Relaxed structures from a DFT study of TiN (Fm-3m); in tension along [211]

They can include metastable forms, forms that only their symmetry keeps from distorting, and reference structures, such as a clean host or a free molecule. Many lattices were held, and may come from another functional.

The crystal (TiN), relaxed in r2SCAN with its tensile strain held at 1% and its other strains free:
{"group": "C2/m", "cell": {"a": 5.174, "b": 2.986, "c": 2.999, "beta": 124.72}, "sites": [["N", "2d", 0, 0.5, 0.5], ["Ti", "2a", 0, 0, 0]]}

The crystal (TiN), relaxed in r2SCAN with its tensile strain held at 2.5% and its other strains free:
{"group": "C2/m", "cell": {"a": 5.163, "b": 2.979, "c": 3.008, "beta": 123.89}, "sites": [["N", "2d", 0, 0.5, 0.5], ["Ti", "2a", 0, 0, 0]]}

The crystal (TiN), relaxed in r2SCAN with its tensile strain held at 5% and its other strains free:
{"group": "C2/m", "cell": {"a": 5.152, "b": 2.966, "c": 3.02, "beta": 122.47}, "sites": [["N", "2d", 0, 0.5, 0.5], ["Ti", "2a", 0, 0, 0]]}

The crystal (TiN), relaxed in r2SCAN with its tensile strain held at 7.5% and its other strains free:
{"group": "C2/m", "cell": {"a": 5.149, "b": 2.955, "c": 3.027, "beta": 121.02}, "sites": [["N", "2d", 0, 0.5, 0.5], ["Ti", "2a", 0, 0, 0]]}

The crystal (TiN), relaxed in r2SCAN with its tensile strain held at 10% and its other strains free:
{"group": "C2/m", "cell": {"a": 5.162, "b": 2.942, "c": 3.031, "beta": 119.58}, "sites": [["N", "2d", 0, 0.5, 0.5], ["Ti", "2a", 0, 0, 0]]}

The crystal (TiN), relaxed in r2SCAN with its tensile strain held at 12.5% and its other strains free:
{"group": "C2/m", "cell": {"a": 5.187, "b": 2.931, "c": 3.027, "beta": 118.08}, "sites": [["N", "2d", 0, 0.5, 0.5], ["Ti", "2a", 0, 0, 0]]}

The crystal (TiN), relaxed in r2SCAN with its tensile strain held at 17.5% and its other strains free:
{"group": "C2/m", "cell": {"a": 5.277, "b": 2.905, "c": 3.006, "beta": 115.09}, "sites": [["N", "2d", 0, 0.5, 0.5], ["Ti", "2a", 0, 0, 0]]}

The crystal (TiN), relaxed in r2SCAN with its tensile strain held at 20% and its other strains free:
{"group": "C2/m", "cell": {"a": 5.34, "b": 2.894, "c": 2.991, "beta": 113.65}, "sites": [["N", "2d", 0, 0.5, 0.5], ["Ti", "2a", 0, 0, 0]]}

The crystal (TiN), relaxed in r2SCAN with its tensile strain held at 15% and its other strains free:
{"group": "C2/m", "cell": {"a": 5.223, "b": 2.918, "c": 3.019, "beta": 116.57}, "sites": [["N", "2d", 0, 0.5, 0.5], ["Ti", "2a", 0, 0, 0]]}

The crystal (TiN), relaxed in PBEsol with its tensile strain held at 1% and its other strains free:
{"group": "C2/m", "cell": {"a": 5.139, "b": 2.967, "c": 2.98, "beta": 124.72}, "sites": [["N", "2d", 0, 0.5, 0.5], ["Ti", "2a", 0, 0, 0]]}

The crystal (TiN), relaxed in PBEsol with its tensile strain held at 2.5% and its other strains free:
{"group": "C2/m", "cell": {"a": 5.125, "b": 2.959, "c": 2.99, "beta": 123.89}, "sites": [["N", "2d", 0, 0.5, 0.5], ["Ti", "2a", 0, 0, 0]]}

The crystal (TiN), relaxed in PBEsol with its tensile strain held at 5% and its other strains free:
{"group": "C2/m", "cell": {"a": 5.109, "b": 2.947, "c": 3.003, "beta": 122.48}, "sites": [["N", "2d", 0, 0.5, 0.5], ["Ti", "2a", 0, 0, 0]]}

The crystal (TiN), relaxed in PBEsol with its tensile strain held at 7.5% and its other strains free:
{"group": "C2/m", "cell": {"a": 5.1, "b": 2.936, "c": 3.013, "beta": 121.03}, "sites": [["N", "2d", 0, 0.5, 0.5], ["Ti", "2a", 0, 0, 0]]}

The crystal (TiN), relaxed in PBEsol with its tensile strain held at 10% and its other strains free:
{"group": "C2/m", "cell": {"a": 5.106, "b": 2.924, "c": 3.019, "beta": 119.59}, "sites": [["N", "2d", 0, 0.5, 0.5], ["Ti", "2a", 0, 0, 0]]}

The crystal (TiN), relaxed in PBEsol with its tensile strain held at 12.5% and its other strains free:
{"group": "C2/m", "cell": {"a": 5.121, "b": 2.914, "c": 3.018, "beta": 118.09}, "sites": [["N", "2d", 0, 0.5, 0.5], ["Ti", "2a", 0, 0, 0]]}

The crystal (TiN), relaxed in PBEsol with its tensile strain held at 15% and its other strains free:
{"group": "C2/m", "cell": {"a": 5.15, "b": 2.902, "c": 3.011, "beta": 116.55}, "sites": [["N", "2d", 0, 0.5, 0.5], ["Ti", "2a", 0, 0, 0]]}

The crystal (TiN), relaxed in PBEsol with its tensile strain held at 17.5% and its other strains free:
{"group": "C2/m", "cell": {"a": 5.194, "b": 2.89, "c": 3.001, "beta": 115.05}, "sites": [["N", "2d", 0, 0.5, 0.5], ["Ti", "2a", 0, 0, 0]]}

The crystal (TiN), relaxed in PBEsol with its tensile strain held at 20% and its other strains free:
{"group": "C2/m", "cell": {"a": 5.253, "b": 2.879, "c": 2.987, "beta": 113.58}, "sites": [["N", "2d", 0, 0.5, 0.5], ["Ti", "2a", 0, 0, 0]]}

The crystal (TiN), relaxed in PBEsol with its tensile strain held at 18.75% and its other strains free:
{"group": "C2/m", "cell": {"a": 5.222, "b": 2.885, "c": 2.994, "beta": 114.32}, "sites": [["N", "2d", 0, 0.5, 0.5], ["Ti", "2a", 0, 0, 0]]}

The crystal (TiN), relaxed in PBEsol with its tensile strain held at 16.24% and its other strains free:
{"group": "C2/m", "cell": {"a": 5.169, "b": 2.896, "c": 3.007, "beta": 115.81}, "sites": [["N", "2d", 0, 0.5, 0.5], ["Ti", "2a", 0, 0, 0]]}

The crystal (TiN), relaxed in RPBE with its tensile strain held at 1% and its other strains free:
{"group": "C2/m", "cell": {"a": 5.225, "b": 3.015, "c": 3.028, "beta": 124.72}, "sites": [["N", "2d", 0, 0.5, 0.5], ["Ti", "2a", 0, 0, 0]]}

The crystal (TiN), relaxed in RPBE with its tensile strain held at 2.5% and its other strains free:
{"group": "C2/m", "cell": {"a": 5.215, "b": 3.007, "c": 3.037, "beta": 123.89}, "sites": [["N", "2d", 0, 0.5, 0.5], ["Ti", "2a", 0, 0, 0]]}

The crystal (TiN), relaxed in RPBE with its tensile strain held at 5% and its other strains free:
{"group": "C2/m", "cell": {"a": 5.205, "b": 2.994, "c": 3.05, "beta": 122.49}, "sites": [["N", "2d", 0, 0.5, 0.5], ["Ti", "2a", 0, 0, 0]]}

The crystal (TiN), relaxed in RPBE with its tensile strain held at 7.5% and its other strains free:
{"group": "C2/m", "cell": {"a": 5.205, "b": 2.982, "c": 3.056, "beta": 121.04}, "sites": [["N", "2d", 0, 0.5, 0.5], ["Ti", "2a", 0, 0, 0]]}

The crystal (TiN), relaxed in RPBE with its tensile strain held at 10% and its other strains free:
{"group": "C2/m", "cell": {"a": 5.219, "b": 2.97, "c": 3.058, "beta": 119.57}, "sites": [["N", "2d", 0, 0.5, 0.5], ["Ti", "2a", 0, 0, 0]]}

The crystal (TiN), relaxed in RPBE with its tensile strain held at 12.5% and its other strains free:
{"group": "C2/m", "cell": {"a": 5.248, "b": 2.958, "c": 3.053, "beta": 118.07}, "sites": [["N", "2d", 0, 0.5, 0.5], ["Ti", "2a", 0, 0, 0]]}

The crystal (TiN), relaxed in RPBE with its tensile strain held at 17.5% and its other strains free:
{"group": "C2/m", "cell": {"a": 5.352, "b": 2.931, "c": 3.027, "beta": 115.11}, "sites": [["N", "2d", 0, 0.5, 0.5], ["Ti", "2a", 0, 0, 0]]}

The crystal (TiN), relaxed in RPBE with its tensile strain held at 15% and its other strains free:
{"group": "C2/m", "cell": {"a": 5.291, "b": 2.944, "c": 3.043, "beta": 116.58}, "sites": [["N", "2d", 0, 0.5, 0.5], ["Ti", "2a", 0, 0, 0]]}
